Relaxed structures from a DFT study of PF2 adsorbed on Si-terminated CoSi2(111)

They can include metastable forms and reference structures, such as a clean host or a free molecule. Learned potentials proposed many of the starting structures, and made any amorphous part.

A slab (Co36F2PSi72), relaxed in rev-vdW-DF2 with the first 54 atoms held:
111
Lattice="11.3475 0 0 -5.6737 9.8272 0 0 0 27.5" pbc="T T F"
Si 0 2.184 6
Si 3.783 2.184 6
Si 7.565 2.184 6
Si -1.891 5.46 6
Si 1.891 5.46 6
Si 5.674 5.46 6
Si -3.782 8.735 6
Si 0 8.735 6
Si 3.783 8.735 6
Co 1.891 1.092 6.772
Co 5.674 1.092 6.772
Co 9.456 1.092 6.772
Co 0 4.368 6.772
Co 3.783 4.368 6.772
Co 7.565 4.368 6.772
Co -1.891 7.643 6.772
Co 1.891 7.643 6.772
Co 5.674 7.643 6.772
Si 0 0 7.544
Si 3.783 0 7.544
Si 7.565 0 7.544
Si -1.891 3.276 7.544
Si 1.891 3.276 7.544
Si 5.674 3.276 7.544
Si -3.783 6.552 7.544
Si 0 6.552 7.544
Si 3.783 6.552 7.544
Si 1.891 1.092 9.088
Si 5.674 1.092 9.088
Si 9.456 1.092 9.088
Si 0 4.368 9.088
Si 3.783 4.368 9.088
Si 7.565 4.368 9.088
Si -1.891 7.643 9.088
Si 1.891 7.643 9.088
Si 5.674 7.643 9.088
Co 0 0 9.861
Co 3.783 0 9.861
Co 7.565 0 9.861
Co -1.891 3.276 9.861
Co 1.891 3.276 9.861
Co 5.674 3.276 9.861
Co -3.783 6.552 9.861
Co 0 6.552 9.861
Co 3.783 6.552 9.861
Si 0 2.184 10.633
Si 3.783 2.184 10.633
Si 7.565 2.184 10.633
Si -1.891 5.46 10.633
Si 1.891 5.46 10.633
Si 5.674 5.46 10.633
Si -3.782 8.735 10.633
Si 0 8.735 10.633
Si 3.783 8.735 10.633
Si -1.866 3.254 12.191
Si 1.896 3.252 12.198
Si 5.707 3.256 12.193
Si -3.765 6.537 12.185
Si 0.025 6.536 12.186
Si 3.805 6.558 12.198
Si -5.655 9.816 12.176
Si -1.87 9.818 12.185
Si 1.922 9.815 12.191
Co 3.804 2.175 12.928
Co -1.872 5.446 12.926
Co 1.91 5.448 12.932
Co 5.692 5.444 12.928
Co -3.765 8.724 12.926
Co 0.021 8.724 12.926
Co 0.002 2.156 12.978
Co 7.596 2.165 12.955
Co 3.807 8.746 12.978
Si 1.908 1.078 13.702
Si 5.687 1.08 13.707
Si 0.014 4.354 13.708
Si 3.795 4.36 13.704
Si 7.581 4.361 13.707
Si -1.87 7.631 13.689
Si 1.91 7.637 13.708
Si 5.693 7.635 13.702
Si 9.467 1.085 13.791
Si 3.788 2.18 15.237
Si -1.881 5.466 15.225
Si 1.897 5.455 15.247
Si 5.679 5.455 15.236
Si -3.725 8.701 15.211
Si -0.001 8.722 15.225
Si -0.016 2.136 15.307
Si 7.562 2.185 15.265
Si 3.815 8.771 15.307
Co 1.911 1.075 15.999
Co 5.672 1.097 16.013
Co 0.006 4.355 16.006
Co 3.788 4.363 16.012
Co 7.559 4.365 16.013
Co -1.869 7.63 16.003
Co 1.904 7.643 16.006
Co 5.697 7.633 15.999
Co 9.397 1.125 16.255
Si 1.899 3.274 16.668
Si 5.659 3.284 16.695
Si -1.901 3.381 16.68
Si -3.766 6.545 16.677
Si 0.013 6.543 16.691
Si 3.787 6.544 16.668
Si -1.879 9.814 16.677
Si 1.794 9.782 16.68
Si -5.468 9.707 16.812
P 10.044 0.752 18.194
F -0.822 1.846 19.247
F 3.664 9.616 19.249

A slab (Co36F2PSi72), relaxed in rev-vdW-DF2 with the first 54 atoms held:
111
Lattice="11.3475 0 0 -5.6737 9.8272 0 0 0 27.5" pbc="T T F"
Si 0 2.184 6
Si 3.783 2.184 6
Si 7.565 2.184 6
Si -1.891 5.46 6
Si 1.891 5.46 6
Si 5.674 5.46 6
Si -3.782 8.735 6
Si 0 8.735 6
Si 3.783 8.735 6
Co 1.891 1.092 6.772
Co 5.674 1.092 6.772
Co 9.456 1.092 6.772
Co 0 4.368 6.772
Co 3.783 4.368 6.772
Co 7.565 4.368 6.772
Co -1.891 7.643 6.772
Co 1.891 7.643 6.772
Co 5.674 7.643 6.772
Si 0 0 7.544
Si 3.783 0 7.544
Si 7.565 0 7.544
Si -1.891 3.276 7.544
Si 1.891 3.276 7.544
Si 5.674 3.276 7.544
Si -3.783 6.552 7.544
Si 0 6.552 7.544
Si 3.783 6.552 7.544
Si 1.891 1.092 9.088
Si 5.674 1.092 9.088
Si 9.456 1.092 9.088
Si 0 4.368 9.088
Si 3.783 4.368 9.088
Si 7.565 4.368 9.088
Si -1.891 7.643 9.088
Si 1.891 7.643 9.088
Si 5.674 7.643 9.088
Co 0 0 9.861
Co 3.783 0 9.861
Co 7.565 0 9.861
Co -1.891 3.276 9.861
Co 1.891 3.276 9.861
Co 5.674 3.276 9.861
Co -3.783 6.552 9.861
Co 0 6.552 9.861
Co 3.783 6.552 9.861
Si 0 2.184 10.633
Si 3.783 2.184 10.633
Si 7.565 2.184 10.633
Si -1.891 5.46 10.633
Si 1.891 5.46 10.633
Si 5.674 5.46 10.633
Si -3.782 8.735 10.633
Si 0 8.735 10.633
Si 3.783 8.735 10.633
Si -1.864 3.256 12.19
Si 1.92 3.25 12.175
Si 5.694 3.258 12.192
Si 0.021 6.543 12.173
Si 3.808 6.534 12.189
Si -3.761 6.551 12.193
Si -5.634 9.795 12.194
Si -1.859 9.812 12.196
Si 1.917 9.805 12.191
Co 0.03 2.143 12.935
Co 7.585 2.166 12.941
Co 1.915 5.445 12.933
Co 5.695 5.447 12.936
Co -1.882 5.46 12.931
Co 3.811 8.717 12.938
Co 3.803 2.169 12.957
Co -3.742 8.729 12.963
Co 0.025 8.718 12.956
Si 0.015 4.353 13.615
Si 5.691 1.078 13.714
Si 9.474 1.074 13.705
Si 3.799 4.359 13.695
Si 7.58 4.358 13.7
Si 1.914 7.626 13.698
Si 5.701 7.635 13.715
Si 1.917 1.087 13.754
Si -1.86 7.632 13.75
Si 1.875 5.425 15.235
Si -1.901 5.463 15.247
Si 5.694 5.457 15.247
Si 0.021 2.134 15.25
Si 3.809 2.167 15.274
Si 7.573 2.161 15.254
Si -3.725 8.743 15.283
Si 0.022 8.729 15.272
Si 3.812 8.715 15.25
Co -0.065 4.306 15.855
Co 5.691 1.078 16.024
Co 9.47 1.059 16.015
Co 3.786 4.368 15.991
Co 7.565 4.362 16.006
Co 1.912 7.611 15.994
Co 5.725 7.648 16.017
Co 1.917 1.114 16.092
Co -1.836 7.617 16.088
Si 9.432 3.244 16.613
Si 3.829 6.56 16.632
Si 5.677 3.279 16.676
Si -3.767 6.538 16.713
Si -5.661 9.819 16.714
Si -1.874 9.818 16.737
Si 1.908 9.801 16.678
Si 1.87 3.34 16.76
Si 0.063 6.471 16.764
P 1.043 4.95 18.332
F -0.128 4.274 19.196
F 1.879 5.441 19.629

A slab (Co36F2PSi72), relaxed in rev-vdW-DF2 with the first 54 atoms held:
111
Lattice="11.3475 0 0 -5.6737 9.8272 0 0 0 27.5" pbc="T T F"
Si 0 2.184 6
Si 3.783 2.184 6
Si 7.565 2.184 6
Si -1.891 5.46 6
Si 1.891 5.46 6
Si 5.674 5.46 6
Si -3.782 8.735 6
Si 0 8.735 6
Si 3.783 8.735 6
Co 1.891 1.092 6.772
Co 5.674 1.092 6.772
Co 9.456 1.092 6.772
Co 0 4.368 6.772
Co 3.783 4.368 6.772
Co 7.565 4.368 6.772
Co -1.891 7.643 6.772
Co 1.891 7.643 6.772
Co 5.674 7.643 6.772
Si 0 0 7.544
Si 3.783 0 7.544
Si 7.565 0 7.544
Si -1.891 3.276 7.544
Si 1.891 3.276 7.544
Si 5.674 3.276 7.544
Si -3.783 6.552 7.544
Si 0 6.552 7.544
Si 3.783 6.552 7.544
Si 1.891 1.092 9.088
Si 5.674 1.092 9.088
Si 9.456 1.092 9.088
Si 0 4.368 9.088
Si 3.783 4.368 9.088
Si 7.565 4.368 9.088
Si -1.891 7.643 9.088
Si 1.891 7.643 9.088
Si 5.674 7.643 9.088
Co 0 0 9.861
Co 3.783 0 9.861
Co 7.565 0 9.861
Co -1.891 3.276 9.861
Co 1.891 3.276 9.861
Co 5.674 3.276 9.861
Co -3.783 6.552 9.861
Co 0 6.552 9.861
Co 3.783 6.552 9.861
Si 0 2.184 10.633
Si 3.783 2.184 10.633
Si 7.565 2.184 10.633
Si -1.891 5.46 10.633
Si 1.891 5.46 10.633
Si 5.674 5.46 10.633
Si -3.782 8.735 10.633
Si 0 8.735 10.633
Si 3.783 8.735 10.633
Si -1.857 3.254 12.187
Si 1.926 3.254 12.189
Si 5.708 3.27 12.197
Si -3.752 6.532 12.191
Si 0.034 6.531 12.187
Si 3.819 6.535 12.192
Si -5.641 9.804 12.191
Si -1.87 9.802 12.196
Si 1.937 9.803 12.197
Co 0.032 2.165 12.928
Co 3.814 2.167 12.932
Co 7.598 2.168 12.932
Co -1.86 5.439 12.927
Co 1.923 5.438 12.928
Co 0.032 8.718 12.927
Co 5.704 5.459 12.96
Co -3.766 8.709 12.954
Co 3.827 8.71 12.957
Si 1.916 1.077 13.709
Si 5.7 1.078 13.705
Si 9.485 1.078 13.71
Si 0.026 4.349 13.699
Si 3.809 4.353 13.714
Si 7.592 4.354 13.714
Si -1.865 7.625 13.702
Si 1.917 7.624 13.703
Si 5.7 7.629 13.781
Si 0.026 2.182 15.235
Si 3.807 2.168 15.247
Si 7.593 2.168 15.248
Si -1.847 5.431 15.23
Si 1.898 5.43 15.231
Si 0.026 8.721 15.242
Si 5.699 5.474 15.284
Si -3.772 8.711 15.277
Si 3.822 8.711 15.279
Co 1.914 1.075 16.009
Co 5.698 1.077 16.008
Co 9.481 1.074 16.012
Co 0.023 4.349 16.006
Co 3.811 4.354 16.018
Co 7.585 4.354 16.017
Co -1.865 7.629 15.998
Co 1.912 7.628 15.999
Co 5.697 7.645 16.249
Si 0.02 0.055 16.689
Si 5.693 3.249 16.688
Si -1.87 3.264 16.702
Si 1.908 3.263 16.701
Si -3.679 6.499 16.675
Si 0.018 6.535 16.694
Si 3.72 6.499 16.675
Si -1.865 9.817 16.686
Si 1.902 9.816 16.691
P 5.696 7.403 18.516
F -4.452 8.346 19.111
F 4.498 8.343 19.116
